Relaxed crystal structures

SrLa2Ta2N6 (I4/mmm), relaxed in r2SCAN:
{"group": "I4/mmm", "cell": {"a": 4.079, "c": 20.369}, "sites": [["Sr", "2a", 0, 0, 0], ["La", "4e", 0, 0, 0.1794], ["Ta", "4e", 0, 0, 0.3957], ["N", "4e", 0, 0, 0.3021], ["N", "8g", 0, 0.5, 0.0895]]}

Li3Ca2Ni3N3 (P-62m), relaxed in r2SCAN:
{"group": "P-62m", "cell": {"a": 7.242, "c": 3.527}, "sites": [["Li", "3f", 0.207, 0, 0], ["Ca", "2c", "1/3", "2/3", 0], ["Ni", "3g", 0.6771, 0, 0.5], ["N", "3f", 0.6809, 0, 0]]}

Li3Ca2Ni3N3 (Pmmm), relaxed in r2SCAN:
{"group": "Pmmm", "cell": {"a": 3.635, "b": 3.53, "c": 11.754}, "sites": [["Ni", "1a", 0, 0, 0], ["N", "1b", 0.5, 0, 0], ["Ca", "2t", 0.5, 0.5, 0.1438], ["Ni", "2q", 0, 0, 0.3175], ["N", "2r", 0, 0.5, 0.3121], ["Li", "2t", 0.5, 0.5, 0.3638], ["Li", "1g", 0, 0.5, 0.5]]}

Li3Ca2Ni3N3 (P2/m), relaxed in r2SCAN:
{"group": "P2/m", "cell": {"a": 3.553, "b": 3.6, "c": 11.604, "beta": 96.48}, "sites": [["Ni", "1a", 0, 0, 0], ["N", "1b", 0, 0.5, 0], ["Ca", "2n", 0.5537, 0.5, 0.1476], ["Ni", "2m", 0.1431, 0, 0.3133], ["N", "2m", 0.6411, 0, 0.3103], ["Li", "2n", 0.7478, 0.5, 0.3786], ["Li", "1g", 0.5, 0, 0.5]]}
